Relaxed structures from a DFT study of the FeB-type TiSi(010) / 7.7 O atoms per nm² / FeB-type TiSi(010) junction

They can include metastable forms and reference structures, such as a clean host or a free molecule. Learned potentials proposed many of the starting structures, and made any amorphous part.

The stack (O5Si56Ti56), relaxed in r2SCAN under constraints:
117
Lattice="8.1992 0 0 2.1266 7.9186 0 0 0 39" pbc="T T F"
Si 6.375 0.028 6.5
Si 1.396 1.174 6.5
Ti 4.126 1.55 6.5
Ti 7.446 2.566 6.5
Si 3.339 3.987 6.5
Si 6.559 5.133 6.5
Ti 9.289 5.51 6.5
Ti 4.41 6.526 6.5
Ti 0 0 8.316
Si 2.729 0.376 8.316
Si 5.95 1.522 8.316
Ti 1.843 2.943 8.316
Ti 5.163 3.959 8.316
Si 7.892 4.336 8.316
Si 2.914 5.482 8.316
Ti 7.005 6.903 8.316
Si 6.375 0.028 10.131
Si 1.396 1.174 10.131
Ti 4.126 1.55 10.131
Ti 7.446 2.566 10.131
Si 3.339 3.987 10.131
Si 6.559 5.133 10.131
Ti 9.289 5.51 10.131
Ti 4.41 6.526 10.131
Si 5.941 1.525 11.929
Si 7.895 4.335 11.939
Si 2.713 0.383 11.957
Ti 1.847 2.943 11.972
Ti 5.169 3.961 11.959
Si 2.924 5.477 11.956
Ti 6.998 6.907 11.955
Ti 2.131 7.915 11.96
Si 6.367 0.052 13.735
Ti 4.118 1.554 13.745
Ti 7.429 2.55 13.725
Si 1.383 1.169 13.815
Si 3.345 3.991 13.787
Si 6.584 5.121 13.758
Ti 9.298 5.478 13.758
Ti 4.435 6.534 13.779
Si 2.735 0.405 15.625
Si 5.906 1.574 15.571
Ti 5.189 4.021 15.597
Si 7.857 4.231 15.577
Si 3.004 5.491 15.596
Ti 7.139 6.861 15.569
Ti 10.174 7.849 15.636
Ti 1.905 2.942 15.69
O 8.686 7.158 16.834
Ti 9.357 5.345 17.275
Ti 4.702 6.605 17.495
Si 1.151 0.852 17.618
Ti 3.972 1.599 17.565
Ti 7.323 2.502 17.597
Si 3.548 4.192 17.58
Si 6.639 4.966 17.576
O 5.88 1.256 18.264
Si 1.603 3.05 18.5
Ti 7.783 7.175 18.549
O 5.927 7.844 18.651
O 9.393 6.223 19.006
Si 3.568 2.917 19.924
Si 5.03 5.689 19.928
Ti 2.415 0.397 19.975
Si 8.375 1.724 19.959
Ti 2.501 5.264 19.951
Si 6.974 4.352 20.078
Ti 5.768 1.679 20.152
O 8.069 7.707 20.47
Ti 6.739 6.818 21.721
Ti 9.756 7.829 21.708
Ti 1.619 2.85 21.844
Si 8.831 5.195 21.77
Si 3.876 6.521 21.82
Si 3.809 1.419 21.867
Si 7.173 2.656 21.941
Ti 4.862 3.952 21.864
Si 5.307 5.708 23.649
Si 8.509 6.769 23.644
Ti 2.342 0.32 23.671
Ti 5.659 1.359 23.693
Si 8.373 1.662 23.682
Si 3.384 2.873 23.689
Ti 2.564 5.307 23.684
Ti 7.475 4.29 23.793
Si 3.81 1.37 25.497
Si 7.034 2.492 25.514
Ti 1.554 2.894 25.49
Ti 4.879 3.91 25.485
Si 8.98 5.341 25.514
Si 3.99 6.47 25.488
Ti 6.711 6.852 25.487
Ti 10.025 7.845 25.488
Ti 2.311 0.319 27.317
Ti 5.631 1.335 27.317
Si 8.361 1.712 27.317
Si 3.382 2.858 27.317
Ti 7.474 4.279 27.317
Ti 2.595 5.295 27.317
Si 5.325 5.671 27.317
Si 8.545 6.817 27.317
Si 3.807 1.363 29.133
Si 7.028 2.509 29.133
Ti 1.558 2.886 29.133
Ti 4.878 3.902 29.133
Si 8.97 5.323 29.133
Si 3.991 6.469 29.133
Ti 6.721 6.845 29.133
Ti 10.041 7.861 29.133
Ti 2.311 0.319 30.949
Ti 5.631 1.335 30.949
Si 8.361 1.712 30.949
Si 3.382 2.858 30.949
Ti 7.474 4.279 30.949
Ti 2.595 5.295 30.949
Si 5.325 5.671 30.949
Si 8.545 6.817 30.949

The stack (O5Si57Ti57), relaxed in r2SCAN under constraints:
119
Lattice="8.1992 0 0 2.1266 7.9186 0 0 0 39" pbc="T T F"
Si 6.375 0.028 6.5
Si 1.396 1.174 6.5
Ti 4.126 1.55 6.5
Ti 7.446 2.566 6.5
Si 3.339 3.987 6.5
Si 6.559 5.133 6.5
Ti 9.289 5.51 6.5
Ti 4.41 6.526 6.5
Ti 0 0 8.316
Si 2.729 0.376 8.316
Si 5.95 1.522 8.316
Ti 1.843 2.943 8.316
Ti 5.163 3.959 8.316
Si 7.892 4.336 8.316
Si 2.914 5.482 8.316
Ti 7.005 6.903 8.316
Si 6.375 0.028 10.131
Si 1.396 1.174 10.131
Ti 4.126 1.55 10.131
Ti 7.446 2.566 10.131
Si 3.339 3.987 10.131
Si 6.559 5.133 10.131
Ti 9.289 5.51 10.131
Ti 4.41 6.526 10.131
Si 5.938 1.517 11.941
Ti 5.168 3.958 11.947
Si 7.888 4.338 11.939
Si 2.918 5.486 11.949
Ti 2.138 7.917 11.945
Si 2.721 0.381 11.958
Ti 1.846 2.945 11.968
Ti 7.004 6.905 11.953
Si 6.407 0.037 13.748
Ti 7.44 2.551 13.727
Si 1.391 1.147 13.811
Ti 4.114 1.552 13.776
Si 3.357 4.014 13.76
Si 6.566 5.128 13.759
Ti 9.291 5.48 13.762
Ti 4.415 6.534 13.764
Si 5.925 1.584 15.541
Si 7.872 4.221 15.55
Ti 1.924 2.96 15.561
Ti 5.132 4.02 15.595
Si 2.971 5.482 15.631
Ti 7.137 6.883 15.597
Si 2.732 0.353 15.665
Ti 10.256 7.909 15.78
O 8.643 7.207 16.73
Ti 9.203 5.458 17.328
Ti 4.199 1.639 17.449
Si 6.629 5.02 17.364
Ti 7.369 2.42 17.455
Si 1.637 1.495 17.571
Si 3.191 4.079 17.609
Ti 4.453 6.569 17.631
Si 2.304 7.786 18.515
O 5.789 2.01 18.624
O 4.133 0.11 18.811
Ti 5.269 3.86 19.034
O 9.313 6.652 19.01
Ti 7.296 6.523 19.334
Si 8.356 3.902 19.377
Ti 2.367 0.414 19.983
Si 8.316 1.658 20.032
Ti 2.372 5.33 20.03
Si 3.103 2.91 20.135
Si 4.928 5.883 20.339
Ti 5.201 1.353 20.359
O 7.945 7.584 20.872
Si 6.851 4.65 21.112
Ti 7.451 0.034 22
Ti 1.257 2.934 21.992
Si 3.427 1.469 22.121
Si 6.739 2.5 22.086
Ti 4.562 3.993 22.111
Si 8.947 5.421 22.119
Si 3.626 6.598 22.108
Ti 6.488 6.967 22.165
Si 8.069 1.772 23.904
Si 3.066 2.926 23.937
Ti 7.213 4.351 23.851
Ti 2.024 0.396 23.96
Ti 5.332 1.435 23.954
Si 5.007 5.759 23.955
Si 8.305 6.885 23.959
Ti 2.345 5.361 24.051
Si 6.763 2.591 25.747
Ti 4.597 3.969 25.749
Ti 6.439 6.923 25.74
Ti 7.639 0.017 25.759
Si 3.518 1.442 25.766
Ti 1.267 2.956 25.751
Si 8.673 5.391 25.769
Si 3.722 6.559 25.785
Ti 2.029 0.395 27.58
Ti 5.35 1.411 27.58
Si 8.079 1.788 27.58
Si 3.101 2.934 27.58
Ti 7.192 4.355 27.58
Ti 2.313 5.371 27.58
Si 5.043 5.747 27.58
Si 8.263 6.893 27.58
Ti 7.633 0.018 29.395
Si 3.525 1.439 29.395
Si 6.746 2.585 29.395
Ti 1.276 2.962 29.395
Ti 4.597 3.978 29.395
Si 8.688 5.399 29.395
Si 3.71 6.545 29.395
Ti 6.439 6.921 29.395
Ti 2.029 0.395 31.211
Ti 5.35 1.411 31.211
Si 8.079 1.788 31.211
Si 3.101 2.934 31.211
Ti 7.192 4.355 31.211
Ti 2.313 5.371 31.211
Si 5.043 5.747 31.211
Si 8.263 6.893 31.211

The stack (O5Si55Ti55), relaxed in r2SCAN under constraints:
115
Lattice="8.1992 0 0 2.1266 7.9186 0 0 0 39" pbc="T T F"
Si 6.375 0.028 6.5
Si 1.396 1.174 6.5
Ti 4.126 1.55 6.5
Ti 7.446 2.566 6.5
Si 3.339 3.987 6.5
Si 6.559 5.133 6.5
Ti 9.289 5.51 6.5
Ti 4.41 6.526 6.5
Ti 0 0 8.316
Si 2.729 0.376 8.316
Si 5.95 1.522 8.316
Ti 1.843 2.943 8.316
Ti 5.163 3.959 8.316
Si 7.892 4.336 8.316
Si 2.914 5.482 8.316
Ti 7.005 6.903 8.316
Si 6.375 0.028 10.131
Si 1.396 1.174 10.131
Ti 4.126 1.55 10.131
Ti 7.446 2.566 10.131
Si 3.339 3.987 10.131
Si 6.559 5.133 10.131
Ti 9.289 5.51 10.131
Ti 4.41 6.526 10.131
Si 5.95 1.518 11.941
Si 7.882 4.345 11.947
Si 2.92 5.483 11.945
Si 2.71 0.362 11.951
Ti 1.841 2.947 11.965
Ti 5.174 3.966 11.957
Ti 7.001 6.909 11.953
Ti 2.126 7.914 11.955
Ti 4.085 1.56 13.724
Ti 7.451 2.591 13.748
Ti 9.293 5.495 13.735
Si 6.373 0.012 13.76
Si 1.378 1.147 13.791
Si 3.342 4.022 13.761
Si 6.614 5.161 13.817
Ti 4.409 6.506 13.784
Si 5.914 1.547 15.449
Ti 1.896 2.924 15.529
Ti 5.16 3.968 15.528
Si 2.734 0.323 15.6
Si 7.963 4.397 15.677
Si 2.814 5.426 15.662
Ti 10.245 7.913 15.657
Ti 7.183 6.936 15.751
O 8.849 7.177 17.101
Ti 4.139 1.611 17.332
Ti 7.303 2.485 17.361
Si 1.474 1.296 17.464
Si 3.488 4.035 17.509
Si 6.43 4.937 17.507
Ti 4.284 6.532 17.46
O 5.873 1.469 18.119
Si 9.314 6.816 18.582
O 9.227 5.216 18.834
O 2.743 6.972 18.872
Si 8.609 1.981 19.676
Si 3.524 2.74 19.715
Si 5.555 5.758 19.689
Ti 2.347 0.311 19.813
Ti 7.813 4.384 19.845
Ti 2.898 5.195 19.905
O 8.599 7.515 19.927
Ti 5.888 1.488 19.957
Ti 7.053 6.863 21.527
Ti 10.188 7.875 21.506
Si 4.003 1.332 21.638
Ti 5.071 3.886 21.623
Si 7.306 2.57 21.679
Ti 1.796 2.838 21.664
Si 9.271 5.301 21.738
Si 4.263 6.472 21.674
Si 5.611 5.67 23.443
Ti 2.574 0.305 23.492
Ti 5.879 1.341 23.464
Si 8.597 1.665 23.455
Si 3.638 2.824 23.468
Ti 7.747 4.27 23.518
Ti 2.881 5.278 23.516
Si 8.805 6.82 23.454
Si 4.072 1.351 25.291
Si 7.291 2.483 25.29
Ti 1.809 2.87 25.273
Ti 5.144 3.885 25.266
Si 9.236 5.32 25.298
Si 4.275 6.451 25.293
Ti 6.986 6.837 25.273
Ti 2.113 7.833 25.275
Ti 2.576 0.302 27.106
Ti 5.896 1.318 27.106
Si 8.626 1.694 27.106
Si 3.647 2.84 27.106
Ti 7.739 4.261 27.106
Ti 2.86 5.277 27.106
Si 5.589 5.654 27.106
Si 8.81 6.8 27.106
Si 4.072 1.346 28.921
Si 7.292 2.492 28.921
Ti 1.823 2.868 28.921
Ti 5.143 3.884 28.921
Si 9.235 5.305 28.921
Si 4.256 6.451 28.921
Ti 6.986 6.828 28.921
Ti 2.107 7.844 28.921
Ti 2.576 0.302 30.737
Ti 5.896 1.318 30.737
Si 8.626 1.694 30.737
Si 3.647 2.84 30.737
Ti 7.739 4.261 30.737
Ti 2.86 5.277 30.737
Si 5.589 5.654 30.737
Si 8.81 6.8 30.737

The stack (O5Si56Ti56), relaxed in r2SCAN under constraints:
117
Lattice="8.1992 0 0 2.1266 7.9186 0 0 0 39" pbc="T T F"
Si 6.375 0.028 6.5
Si 1.396 1.174 6.5
Ti 4.126 1.55 6.5
Ti 7.446 2.566 6.5
Si 3.339 3.987 6.5
Si 6.559 5.133 6.5
Ti 9.289 5.51 6.5
Ti 4.41 6.526 6.5
Ti 0 0 8.316
Si 2.729 0.376 8.316
Si 5.95 1.522 8.316
Ti 1.843 2.943 8.316
Ti 5.163 3.959 8.316
Si 7.892 4.336 8.316
Si 2.914 5.482 8.316
Ti 7.005 6.903 8.316
Si 6.375 0.028 10.131
Si 1.396 1.174 10.131
Ti 4.126 1.55 10.131
Ti 7.446 2.566 10.131
Si 3.339 3.987 10.131
Si 6.559 5.133 10.131
Ti 9.289 5.51 10.131
Ti 4.41 6.526 10.131
Si 2.741 0.381 11.938
Si 5.935 1.502 11.948
Ti 1.855 2.962 11.949
Ti 5.171 3.95 11.944
Si 7.887 4.332 11.945
Si 2.916 5.471 11.95
Ti 7.007 6.898 11.978
Ti 10.323 7.917 11.963
Si 1.426 1.206 13.728
Ti 7.424 2.533 13.728
Ti 4.404 6.545 13.735
Si 6.349 0.031 13.815
Ti 4.133 1.54 13.779
Si 3.403 3.996 13.789
Si 6.54 5.103 13.781
Ti 9.277 5.497 13.758
Ti 0.076 0.068 15.464
Si 7.879 4.215 15.541
Si 2.69 0.404 15.577
Ti 1.891 2.933 15.589
Si 2.898 5.466 15.554
Si 5.933 1.514 15.672
Ti 6.95 6.808 15.651
Ti 5.218 4.159 15.828
O 5.911 5.7 17.053
Ti 9.228 5.337 17.343
Ti 4.216 6.546 17.367
O 8.05 6.957 17.383
Si 1.362 1.211 17.504
Ti 3.95 1.581 17.453
Ti 7.358 2.64 17.57
Si 3.155 4.026 17.576
Si 7.236 0.082 17.755
O 8.056 4.502 18.629
O 4.065 0.055 18.658
Ti 6.889 6.186 18.832
Si 5.13 3.288 18.866
Si 2.417 6.54 19.316
Ti 2.377 0.066 19.804
Si 8.196 1.38 19.813
Si 3.011 2.612 19.912
Ti 5.35 0.979 20.007
Si 4.996 5.313 20.062
Ti 7.194 3.776 20.211
O 7.914 7.032 20.326
Ti 9.593 7.324 21.6
Si 3.593 0.954 21.819
Ti 4.663 3.442 21.807
Si 8.889 4.786 21.8
Si 3.658 5.975 21.81
Ti 6.63 6.385 21.777
Si 6.831 1.959 21.866
Ti 1.331 2.337 21.873
Si 8.125 1.139 23.631
Si 3.177 2.38 23.65
Si 5.104 5.212 23.62
Si 8.354 6.268 23.626
Ti 4.253 7.759 23.623
Ti 5.41 0.824 23.667
Ti 7.262 3.768 23.659
Ti 2.387 4.795 23.714
Ti 1.334 2.377 25.449
Ti 4.673 3.408 25.447
Ti 6.51 6.351 25.444
Si 3.589 0.872 25.462
Si 6.821 1.998 25.459
Si 8.744 4.816 25.476
Si 3.798 5.985 25.46
Ti 9.821 7.338 25.458
Ti 5.415 0.836 27.279
Si 8.144 1.212 27.279
Si 3.166 2.359 27.279
Ti 7.258 3.779 27.279
Ti 2.379 4.796 27.279
Si 5.108 5.172 27.279
Si 8.329 6.318 27.279
Ti 4.221 7.739 27.279
Si 3.591 0.864 29.094
Si 6.811 2.01 29.094
Ti 1.342 2.387 29.094
Ti 4.662 3.403 29.094
Si 8.754 4.823 29.094
Si 3.775 5.97 29.094
Ti 6.504 6.346 29.094
Ti 9.825 7.362 29.094
Ti 5.415 0.836 30.91
Si 8.144 1.212 30.91
Si 3.166 2.359 30.91
Ti 7.258 3.779 30.91
Ti 2.379 4.796 30.91
Si 5.108 5.172 30.91
Si 8.329 6.318 30.91
Ti 4.221 7.739 30.91

The stack (O5Si59Ti59), relaxed in r2SCAN under constraints:
123
Lattice="8.1992 0 0 2.1266 7.9186 0 0 0 39" pbc="T T F"
Si 6.375 0.028 6.5
Si 1.396 1.174 6.5
Ti 4.126 1.55 6.5
Ti 7.446 2.566 6.5
Si 3.339 3.987 6.5
Si 6.559 5.133 6.5
Ti 9.289 5.51 6.5
Ti 4.41 6.526 6.5
Ti 0 0 8.316
Si 2.729 0.376 8.316
Si 5.95 1.522 8.316
Ti 1.843 2.943 8.316
Ti 5.163 3.959 8.316
Si 7.892 4.336 8.316
Si 2.914 5.482 8.316
Ti 7.005 6.903 8.316
Si 6.375 0.028 10.131
Si 1.396 1.174 10.131
Ti 4.126 1.55 10.131
Ti 7.446 2.566 10.131
Si 3.339 3.987 10.131
Si 6.559 5.133 10.131
Ti 9.289 5.51 10.131
Ti 4.41 6.526 10.131
Ti 0.007 0 11.947
Si 2.729 0.378 11.946
Si 5.959 1.516 11.949
Ti 1.843 2.95 11.943
Si 2.91 5.483 11.947
Ti 5.163 3.958 11.953
Si 7.884 4.331 11.954
Ti 7.004 6.903 11.956
Si 1.406 1.187 13.748
Ti 4.136 1.57 13.747
Si 6.38 0.023 13.769
Ti 7.437 2.552 13.788
Si 3.324 4.004 13.755
Si 6.566 5.127 13.772
Ti 9.276 5.506 13.767
Ti 4.408 6.527 13.76
Si 2.78 0.417 15.533
Ti 0.032 0.043 15.572
Si 5.932 1.478 15.607
Ti 1.857 2.967 15.563
Ti 5.121 3.948 15.55
Si 7.906 4.301 15.607
Si 2.874 5.508 15.6
Ti 7.034 6.882 15.611
Si 1.526 1.221 17.331
Si 6.551 5.018 17.329
Ti 4.473 6.574 17.311
Si 3.263 4.033 17.41
Si 6.5 0.038 17.504
Ti 4.236 1.585 17.532
Ti 7.287 2.498 17.519
Ti 9.255 5.504 17.594
Si 6.735 7.02 18.595
O 5.409 2.213 19.025
Ti 5.15 4.031 19.121
Si 2.722 0.503 19.243
Si 3.141 5.744 19.242
Ti 0.172 0.324 19.322
O 8.04 2.373 19.295
Ti 1.734 3.128 19.299
O 8.737 4.863 19.518
Si 7.383 5.611 20.382
O 6.567 4.097 20.51
Ti 4.405 1.675 20.77
Si 3.5 4.098 21.039
Si 6.539 0.118 21.056
Si 1.748 1.38 21.202
Ti 7.733 2.636 21.22
Ti 9.697 5.698 21.174
Ti 4.48 6.78 21.178
O 6.21 6.065 21.586
Ti 5.6 4.277 22.537
Ti 0.252 0.205 22.939
Si 6.149 1.675 22.89
Si 8.262 4.519 22.94
Si 3.046 0.62 22.975
Ti 2.161 3.128 22.991
Si 3.235 5.649 22.985
Ti 7.264 7.064 22.962
Ti 7.728 2.735 24.735
Si 3.727 4.17 24.742
Si 6.826 5.267 24.73
Si 6.673 0.222 24.775
Si 1.688 1.35 24.784
Ti 4.433 1.721 24.796
Ti 9.598 5.693 24.773
Ti 4.703 6.716 24.793
Ti 0.304 0.173 26.588
Si 3.029 0.562 26.591
Si 6.26 1.705 26.586
Ti 2.146 3.137 26.569
Ti 5.474 4.139 26.597
Si 8.182 4.513 26.571
Si 3.22 5.648 26.583
Ti 7.302 7.08 26.56
Si 6.676 0.209 28.4
Si 1.698 1.355 28.4
Ti 4.427 1.731 28.4
Ti 7.748 2.748 28.4
Si 3.64 4.168 28.4
Si 6.861 5.315 28.4
Ti 9.59 5.691 28.4
Ti 4.711 6.707 28.4
Ti 0.301 0.181 30.215
Si 3.031 0.557 30.215
Si 6.252 1.704 30.215
Ti 2.144 3.124 30.215
Ti 5.464 4.141 30.215
Si 8.194 4.517 30.215
Si 3.215 5.663 30.215
Ti 7.307 7.084 30.215
Si 6.676 0.209 32.031
Si 1.698 1.355 32.031
Ti 4.427 1.731 32.031
Ti 7.748 2.748 32.031
Si 3.64 4.168 32.031
Si 6.861 5.315 32.031
Ti 9.59 5.691 32.031
Ti 4.711 6.707 32.031

One of the parted halves (O2Si29Ti27), relaxed in r2SCAN with the first 24 atoms held:
58
Lattice="8.1992 0 0 2.1266 7.9186 0 0 0 39" pbc="T T F"
Si 6.375 0.028 6.5
Si 1.396 1.174 6.5
Ti 4.126 1.55 6.5
Ti 7.446 2.566 6.5
Si 3.339 3.987 6.5
Si 6.559 5.133 6.5
Ti 9.289 5.51 6.5
Ti 4.41 6.526 6.5
Ti 0 0 8.316
Si 2.729 0.376 8.316
Si 5.95 1.522 8.316
Ti 1.843 2.943 8.316
Ti 5.163 3.959 8.316
Si 7.892 4.336 8.316
Si 2.914 5.482 8.316
Ti 7.005 6.903 8.316
Si 6.375 0.028 10.131
Si 1.396 1.174 10.131
Ti 4.126 1.55 10.131
Ti 7.446 2.566 10.131
Si 3.339 3.987 10.131
Si 6.559 5.133 10.131
Ti 9.289 5.51 10.131
Ti 4.41 6.526 10.131
Si 2.717 0.387 11.947
Ti 1.832 2.94 11.941
Si 2.911 5.466 11.945
Ti 7.003 6.908 11.939
Ti 2.137 7.91 11.95
Si 5.936 1.519 11.95
Ti 5.181 3.965 11.955
Si 7.891 4.349 11.951
Si 6.387 0.012 13.743
Ti 7.449 2.573 13.742
Ti 4.415 6.523 13.712
Si 1.396 1.147 13.79
Ti 4.079 1.526 13.786
Si 3.346 3.981 13.752
Si 6.603 5.17 13.79
Ti 9.323 5.474 13.791
Si 5.917 1.545 15.501
Ti 1.906 2.91 15.579
Ti 5.203 3.978 15.557
Si 7.9 4.284 15.615
Si 3.083 5.493 15.616
Si 2.677 0.229 15.699
Ti 7.203 6.906 15.702
Ti 10.241 7.865 15.673
O 8.807 7.249 16.894
Ti 9.325 5.523 17.283
Ti 7.172 2.458 17.42
Si 3.376 4.052 17.442
Si 1.444 1.229 17.542
Ti 4.363 1.652 17.467
Si 6.714 5.007 17.559
Si 5.617 7.147 17.941
Si 3.323 6.712 17.964
O 5.845 1.907 18.526

One of the parted halves (O3Si27Ti29), relaxed in r2SCAN with the first 24 atoms held:
59
Lattice="8.1992 0 0 2.1266 7.9186 0 0 0 39" pbc="T T F"
Ti 2.503 0.482 27.35
Ti 5.823 1.498 27.35
Si 8.553 1.874 27.35
Si 3.574 3.02 27.35
Ti 7.666 4.441 27.35
Ti 2.787 5.457 27.35
Si 5.516 5.834 27.35
Si 8.737 6.98 27.35
Ti 8.106 0.105 29.166
Si 3.999 1.526 29.166
Si 7.219 2.672 29.166
Ti 1.75 3.048 29.166
Ti 5.07 4.064 29.166
Si 9.162 5.485 29.166
Si 4.183 6.631 29.166
Ti 6.913 7.008 29.166
Ti 2.503 0.482 30.981
Ti 5.823 1.498 30.981
Si 8.553 1.874 30.981
Si 3.574 3.02 30.981
Ti 7.666 4.441 30.981
Ti 2.787 5.457 30.981
Si 5.516 5.834 30.981
Si 8.737 6.98 30.981
O 5.917 0.4 18.619
O 7.811 5.23 18.578
O 2.243 6.277 18.686
Ti 8.731 6.709 19.169
Si 3.602 2.886 20.015
Ti 5.804 1.43 20.083
Si 8.442 1.87 20.066
Ti 7.519 4.33 20.099
Ti 2.97 5.451 20.099
Si 5.475 6.002 20.09
Ti 2.461 0.533 20.249
Si 9.13 5.563 21.678
Ti 8.1 0.084 21.914
Si 4.01 1.575 21.929
Si 7.206 2.614 21.941
Ti 1.717 3.045 21.9
Ti 5.064 4.062 21.895
Ti 6.897 7.053 21.937
Si 4.201 6.637 21.959
Ti 2.513 0.496 23.734
Si 8.551 1.858 23.737
Si 3.562 3.03 23.736
Ti 7.7 4.44 23.685
Ti 2.775 5.456 23.701
Si 5.537 5.824 23.736
Si 8.741 6.947 23.686
Ti 5.816 1.474 23.751
Ti 8.102 0.091 25.536
Si 3.994 1.536 25.545
Si 7.226 2.679 25.531
Ti 1.742 3.058 25.542
Ti 5.074 4.058 25.54
Si 9.16 5.492 25.522
Si 4.188 6.622 25.531
Ti 6.918 7.017 25.539

One of the parted halves (O2Si29Ti28), relaxed in r2SCAN with the first 24 atoms held:
59
Lattice="8.1992 0 0 2.1266 7.9186 0 0 0 39" pbc="T T F"
Si 6.375 0.028 6.5
Si 1.396 1.174 6.5
Ti 4.126 1.55 6.5
Ti 7.446 2.566 6.5
Si 3.339 3.987 6.5
Si 6.559 5.133 6.5
Ti 9.289 5.51 6.5
Ti 4.41 6.526 6.5
Ti 0 0 8.316
Si 2.729 0.376 8.316
Si 5.95 1.522 8.316
Ti 1.843 2.943 8.316
Ti 5.163 3.959 8.316
Si 7.892 4.336 8.316
Si 2.914 5.482 8.316
Ti 7.005 6.903 8.316
Si 6.375 0.028 10.131
Si 1.396 1.174 10.131
Ti 4.126 1.55 10.131
Ti 7.446 2.566 10.131
Si 3.339 3.987 10.131
Si 6.559 5.133 10.131
Ti 9.289 5.51 10.131
Ti 4.41 6.526 10.131
Si 2.714 0.384 11.95
Ti 1.827 2.935 11.95
Si 7.893 4.353 11.947
Si 2.915 5.466 11.945
Ti 7.003 6.914 11.947
Si 5.937 1.518 11.95
Ti 5.176 3.962 11.953
Ti 2.138 7.911 11.967
Si 6.393 0.016 13.747
Ti 7.452 2.581 13.742
Ti 4.412 6.522 13.724
Si 1.403 1.145 13.801
Ti 4.077 1.511 13.789
Si 3.327 3.97 13.758
Si 6.583 5.177 13.765
Ti 9.324 5.487 13.782
Si 5.929 1.532 15.491
Ti 5.204 3.961 15.521
Ti 1.864 2.883 15.627
Si 7.895 4.332 15.556
Si 3.092 5.477 15.619
Si 2.664 0.251 15.733
Ti 7.177 6.924 15.681
Ti 10.256 7.863 15.684
O 8.742 7.209 16.995
Ti 7.286 2.582 17.296
Ti 9.353 5.39 17.264
Ti 4.392 1.629 17.458
Si 3.401 4.02 17.454
Si 6.67 5.037 17.529
Si 1.279 1.305 17.618
Si 3.326 6.663 18.045
Si 5.621 7.165 17.965
Ti 7.354 0.216 18.453
O 6.05 1.628 18.529

One of the parted halves (OSi29Ti27), relaxed in r2SCAN with the first 24 atoms held:
57
Lattice="8.1992 0 0 2.1266 7.9186 0 0 0 39" pbc="T T F"
Si 6.375 0.028 6.5
Si 1.396 1.174 6.5
Ti 4.126 1.55 6.5
Ti 7.446 2.566 6.5
Si 3.339 3.987 6.5
Si 6.559 5.133 6.5
Ti 9.289 5.51 6.5
Ti 4.41 6.526 6.5
Ti 0 0 8.316
Si 2.729 0.376 8.316
Si 5.95 1.522 8.316
Ti 1.843 2.943 8.316
Ti 5.163 3.959 8.316
Si 7.892 4.336 8.316
Si 2.914 5.482 8.316
Ti 7.005 6.903 8.316
Si 6.375 0.028 10.131
Si 1.396 1.174 10.131
Ti 4.126 1.55 10.131
Ti 7.446 2.566 10.131
Si 3.339 3.987 10.131
Si 6.559 5.133 10.131
Ti 9.289 5.51 10.131
Ti 4.41 6.526 10.131
Si 2.729 0.397 11.945
Ti 1.836 2.944 11.936
Ti 5.175 3.955 11.945
Si 2.91 5.465 11.945
Ti 7.003 6.902 11.945
Ti 2.136 7.911 11.945
Si 5.938 1.512 11.951
Si 7.89 4.343 11.957
Si 6.384 0.007 13.748
Si 3.359 3.988 13.749
Ti 4.422 6.543 13.703
Si 1.401 1.168 13.765
Ti 4.103 1.536 13.795
Ti 7.427 2.56 13.756
Si 6.557 5.134 13.776
Ti 9.313 5.489 13.804
Ti 1.864 2.951 15.539
Ti 0.008 0.001 15.555
Si 5.963 1.402 15.576
Ti 5.193 3.895 15.583
Si 7.874 4.301 15.593
Si 3.105 5.512 15.594
Ti 7.035 6.89 15.577
Si 2.664 0.291 15.68
Ti 9.348 5.53 17.223
Si 3.255 4.066 17.45
Si 1.437 1.345 17.521
Ti 4.358 1.694 17.495
Ti 7.158 2.535 17.453
Si 6.744 5.128 17.526
Si 3.181 6.867 17.862
Si 5.542 7.211 17.897
O 5.832 1.978 18.563

One of the parted halves (O4Si27Ti29), relaxed in r2SCAN with the first 24 atoms held:
60
Lattice="8.1992 0 0 2.1266 7.9186 0 0 0 39" pbc="T T F"
Ti 2.503 0.482 27.35
Ti 5.823 1.498 27.35
Si 8.553 1.874 27.35
Si 3.574 3.02 27.35
Ti 7.666 4.441 27.35
Ti 2.787 5.457 27.35
Si 5.516 5.834 27.35
Si 8.737 6.98 27.35
Ti 8.106 0.105 29.166
Si 3.999 1.526 29.166
Si 7.219 2.672 29.166
Ti 1.75 3.048 29.166
Ti 5.07 4.064 29.166
Si 9.162 5.485 29.166
Si 4.183 6.631 29.166
Ti 6.913 7.008 29.166
Ti 2.503 0.482 30.981
Ti 5.823 1.498 30.981
Si 8.553 1.874 30.981
Si 3.574 3.02 30.981
Ti 7.666 4.441 30.981
Ti 2.787 5.457 30.981
Si 5.516 5.834 30.981
Si 8.737 6.98 30.981
O 6.049 0.513 18.631
O 3.012 7.005 18.793
O 9.137 5.412 18.991
O 7.467 2.817 19.084
Ti 9.384 7.25 19.267
Ti 2.1 0.14 19.892
Ti 5.864 1.831 19.881
Si 3.439 2.809 19.906
Ti 7.893 4.476 20.033
Ti 2.948 5.396 20.025
Si 8.57 1.907 20.059
Si 5.609 5.792 20.092
Si 3.951 1.496 21.767
Ti 8.098 0.143 21.928
Ti 1.708 3.101 21.914
Ti 5.034 4.02 21.911
Si 9.233 5.634 21.855
Si 4.219 6.564 21.902
Ti 6.917 6.994 21.937
Si 7.22 2.685 21.963
Ti 2.502 0.457 23.689
Ti 5.807 1.5 23.725
Si 8.56 1.878 23.735
Si 3.56 2.97 23.692
Ti 7.712 4.48 23.705
Ti 2.801 5.431 23.722
Si 5.53 5.808 23.728
Si 8.745 6.998 23.724
Ti 8.111 0.106 25.537
Si 3.986 1.524 25.525
Si 7.222 2.679 25.529
Ti 1.746 3.056 25.536
Ti 5.061 4.05 25.538
Si 9.169 5.498 25.537
Si 4.19 6.629 25.529
Ti 6.913 7.013 25.539
